Relaxed surfaces of MgNbN2 (I41/amd)

Miller indices refer to the conventional cell with roughly a = 4.3 Å, c = 8.9 Å. A slab's termination, or an adsorbate's site, needn't be the most stable one. Unless it was free, the lattice is the bulk crystal's, which may come from another functional.

A (001) slab with O added as an adsorbate (8 Mg, 16 N, 8 Nb and 1 O atoms), relaxed in RPBE with the first 16 atoms held:
33
Lattice="4.3435 4.3435 0 -4.3435 4.3435 0 0 0 21.5281" pbc="T T F"
N 0 1.086 6.127
N -2.172 3.258 6.106
Mg 0 3.258 6.115
N 2.172 3.258 6.106
N 0 5.429 6.127
Mg 0 7.601 6.115
Nb -2.172 5.429 6.323
Nb 2.172 5.429 6.323
Nb 0 1.086 8.371
Mg -2.172 3.258 8.399
N 0 3.258 8.388
Mg 2.172 3.258 8.399
N -2.172 5.429 8.396
Nb 0 5.429 8.371
N 2.172 5.429 8.396
N 0 7.601 8.388
N 0 1.086 10.628
Nb 0.103 3.258 10.594
N 2.172 3.258 10.601
N 0 5.429 10.628
Nb -0.103 7.601 10.594
N -2.172 3.258 10.703
Mg -2.172 5.434 10.721
Mg 2.172 5.425 10.721
Nb -2.172 3.258 12.715
N 0.004 3.258 12.806
N -0.004 7.601 12.806
Mg 0 1.086 12.935
Mg 0 5.429 12.935
N -2.172 5.348 12.964
N 2.172 5.51 12.964
Nb 2.172 3.258 13.317
O 2.172 3.258 15.042

A (001) slab (8 Mg, 16 N and 8 Nb atoms), relaxed in RPBE with the first 16 atoms held:
32
Lattice="4.3435 4.3435 0 -4.3435 4.3435 0 0 0 21.5281" pbc="T T F"
N 0 1.086 6.127
N -2.172 3.258 6.106
Mg 0 3.258 6.115
N 2.172 3.258 6.106
N 0 5.429 6.127
Mg 0 7.601 6.115
Nb -2.172 5.429 6.323
Nb 2.172 5.429 6.323
Nb 0 1.086 8.371
Mg -2.172 3.258 8.399
N 0 3.258 8.388
Mg 2.172 3.258 8.399
N -2.172 5.429 8.396
Nb 0 5.429 8.371
N 2.172 5.429 8.396
N 0 7.601 8.388
N 0 1.086 10.643
N -2.172 3.258 10.634
N 2.172 3.258 10.636
Mg -2.172 5.43 10.632
N 0 5.429 10.643
Mg 2.172 5.429 10.632
Nb -0.001 3.258 10.661
Nb 0.001 7.601 10.661
Nb -2.172 3.258 12.706
Nb 2.172 3.258 12.706
Mg 0 1.086 12.92
N 0.002 3.258 12.907
N -2.172 5.429 12.92
Mg 0 5.429 12.92
N 2.172 5.43 12.92
N -0.002 7.601 12.907
